Relaxed structures from a DFT study of these cases:
- Zn in place of one Sc atom 0.2 Å below the Al/Sc-terminated Al3Sc(111) surface
- Zn in place of one Sc atom 2.6 Å below the Al/Sc-terminated Al3Sc(111) surface
- Zn in place of one Sc atom 4.9 Å below the Al/Sc-terminated Al3Sc(111) surface

They can include metastable forms, forms that only their symmetry keeps from distorting, and reference structures, such as a clean host or a free molecule. Many lattices were held, and may come from another functional. Learned potentials proposed many of the starting structures, and made any amorphous part.

A slab (54 Al, 17 Sc and 1 Zn atoms), relaxed in rev-vdW-DF2 with the first 24 atoms held:
72
Lattice="10.0212 0 0 -5.0106 8.6786 0 0 0 25.3" pbc="T T F"
Sc 3.34 0 5.5
Al 8.351 0 5.5
Al 0.835 1.446 5.5
Al 5.846 1.446 5.5
Sc -1.67 2.893 5.5
Al 3.34 2.893 5.5
Al 0.835 4.339 5.5
Al 5.846 4.339 5.5
Al -1.67 5.786 5.5
Sc 3.34 5.786 5.5
Al -4.176 7.232 5.5
Al 0.835 7.232 5.5
Al 1.67 0 7.862
Sc 6.681 0 7.862
Al -0.835 1.446 7.862
Al 4.176 1.446 7.862
Sc 1.67 2.893 7.862
Al 6.681 2.893 7.862
Al -0.835 4.339 7.862
Al 4.175 4.339 7.862
Sc -3.34 5.786 7.862
Al 1.67 5.786 7.862
Al -0.835 7.232 7.862
Al 4.175 7.232 7.862
Sc 0.002 0 10.24
Al 5.017 0.001 10.241
Al 7.517 1.447 10.236
Al 2.504 1.452 10.241
Al 0.005 2.892 10.236
Al 2.506 4.34 10.236
Al 7.515 4.339 10.239
Sc 0 5.787 10.239
Al 5.012 5.784 10.239
Al -2.505 7.232 10.238
Al 2.503 7.236 10.236
Sc 5.011 2.893 10.256
Al 0.833 1.434 12.612
Al 5.847 1.439 12.62
Al 3.335 2.89 12.62
Sc 8.347 2.891 12.618
Al 0.835 4.335 12.598
Al 5.841 4.329 12.636
Al -1.665 5.778 12.606
Sc 3.342 5.781 12.618
Al 0.827 7.223 12.612
Al 5.838 7.232 12.607
Sc -1.67 8.677 12.615
Al 3.339 8.675 12.598
Sc 1.625 2.887 14.94
Sc -3.314 5.829 14.932
Sc 1.69 8.635 14.94
Al 1.706 0.011 15.014
Al 9.155 1.46 15.014
Al -0.862 4.323 15.013
Al 1.7 5.765 15.014
Al 4.177 7.2 15.014
Al -0.842 7.268 15.014
Al 4.188 1.465 15.098
Al 6.658 2.889 15.106
Al 4.186 4.317 15.107
Sc 0.005 5.778 17.299
Sc 5.005 8.677 17.299
Al 4.998 0.026 17.419
Al 2.537 1.447 17.418
Al 7.508 4.323 17.441
Al 5.005 5.768 17.441
Al 7.485 1.469 17.458
Al -0.044 2.891 17.497
Al 2.544 4.323 17.457
Al 2.528 7.192 17.497
Al -2.482 7.269 17.54
Zn 5.027 2.914 17.895

A slab (54 Al, 17 Sc and 1 Zn atoms), relaxed in rev-vdW-DF2 with the first 24 atoms held:
72
Lattice="10.0212 0 0 -5.0106 8.6786 0 0 0 25.3" pbc="T T F"
Sc 3.34 0 5.5
Al 8.351 0 5.5
Al 0.835 1.446 5.5
Al 5.846 1.446 5.5
Sc -1.67 2.893 5.5
Al 3.34 2.893 5.5
Al 0.835 4.339 5.5
Al 5.846 4.339 5.5
Al -1.67 5.786 5.5
Sc 3.34 5.786 5.5
Al -4.176 7.232 5.5
Al 0.835 7.232 5.5
Al 1.67 0 7.862
Sc 6.681 0 7.862
Al -0.835 1.446 7.862
Al 4.176 1.446 7.862
Sc 1.67 2.893 7.862
Al 6.681 2.893 7.862
Al -0.835 4.339 7.862
Al 4.175 4.339 7.862
Sc -3.34 5.786 7.862
Al 1.67 5.786 7.862
Al -0.835 7.232 7.862
Al 4.175 7.232 7.862
Sc 0 0.005 10.232
Al 7.512 1.448 10.235
Al 2.499 1.451 10.24
Al 0.005 2.897 10.238
Sc 5.008 2.888 10.237
Al -2.509 4.345 10.25
Al 2.509 4.336 10.235
Sc 0.005 5.788 10.232
Al 5.017 5.786 10.249
Al -2.507 7.229 10.248
Al 2.507 7.239 10.238
Al 0.007 8.676 10.24
Sc 3.358 0.031 12.603
Al 0.836 1.431 12.618
Al 5.848 1.46 12.619
Al 3.352 2.902 12.618
Sc 8.363 2.866 12.608
Al 0.82 4.338 12.61
Sc 3.312 5.783 12.608
Al 0.822 7.225 12.619
Al 3.348 8.665 12.61
Al 5.862 4.366 12.67
Al -1.705 5.785 12.656
Al -4.158 7.201 12.656
Sc 1.667 2.885 14.941
Sc 1.667 8.671 14.942
Al 4.144 1.39 15.027
Al 9.16 1.481 15.013
Al 6.692 2.923 15.01
Al -0.894 4.345 15.01
Al 4.199 4.362 15.009
Al 1.715 5.779 15.013
Al -0.879 7.219 15.001
Al 4.212 7.181 15.01
Al -3.329 8.633 15.001
Zn 6.679 5.776 15.236
Sc 10.002 0.026 17.298
Sc 4.983 2.842 17.31
Sc 0.035 5.781 17.298
Al 2.493 1.426 17.475
Al 7.503 1.453 17.497
Al -0.015 2.9 17.47
Al 2.52 4.328 17.496
Al 7.51 4.324 17.509
Al 5.003 5.77 17.507
Al -2.503 7.234 17.545
Al 2.522 7.22 17.47
Al -0.009 8.656 17.475

A slab (54 Al, 17 Sc and 1 Zn atoms), relaxed in rev-vdW-DF2 with the first 24 atoms held:
72
Lattice="10.0212 0 0 -5.0106 8.6786 0 0 0 25.3" pbc="T T F"
Sc 3.34 0 5.5
Al 8.351 0 5.5
Al 0.835 1.446 5.5
Al 5.846 1.446 5.5
Sc -1.67 2.893 5.5
Al 3.34 2.893 5.5
Al 0.835 4.339 5.5
Al 5.846 4.339 5.5
Al -1.67 5.786 5.5
Sc 3.34 5.786 5.5
Al -4.176 7.232 5.5
Al 0.835 7.232 5.5
Al 1.67 0 7.862
Sc 6.681 0 7.862
Al -0.835 1.446 7.862
Al 4.176 1.446 7.862
Sc 1.67 2.893 7.862
Al 6.681 2.893 7.862
Al -0.835 4.339 7.862
Al 4.175 4.339 7.862
Sc -3.34 5.786 7.862
Al 1.67 5.786 7.862
Al -0.835 7.232 7.862
Al 4.175 7.232 7.862
Sc 9.989 0 10.228
Al 7.504 1.452 10.246
Al 0.004 2.881 10.245
Sc 5.028 2.924 10.224
Al 2.516 4.332 10.246
Al -2.5 4.351 10.245
Sc 0.016 5.758 10.228
Al 5.017 5.795 10.245
Al 2.493 7.23 10.245
Al 4.978 0 10.283
Al 2.522 1.418 10.284
Al -2.49 7.259 10.286
Al 0.871 1.42 12.612
Al 5.816 1.424 12.602
Al 3.335 2.856 12.602
Sc 8.349 2.891 12.62
Al 0.83 4.338 12.605
Al 5.838 4.328 12.608
Al -1.668 5.815 12.611
Sc 3.339 5.784 12.62
Al -4.152 7.249 12.611
Al 0.794 7.25 12.612
Al 3.341 8.673 12.605
Zn -1.672 8.674 12.728
Sc 6.653 5.738 14.946
Al 4.158 1.417 14.999
Al -0.846 1.469 15.017
Sc 1.653 2.915 14.955
Al 6.7 2.878 15.005
Al -0.864 4.31 15.018
Al 4.152 4.349 15.005
Al 1.695 5.788 15.017
Al -0.855 7.238 14.989
Al 4.165 7.192 15.018
Al -3.326 8.664 14.989
Sc 1.697 8.675 14.954
Sc 5.01 2.893 17.299
Sc 0 5.768 17.308
Sc 4.994 8.67 17.308
Al 2.506 1.425 17.455
Al 7.523 1.462 17.526
Al -0.025 2.878 17.501
Al -2.487 4.314 17.483
Al 2.515 4.353 17.527
Al 4.979 5.789 17.482
Al -2.509 7.226 17.496
Al 2.505 7.204 17.502
Al -0.02 8.669 17.454
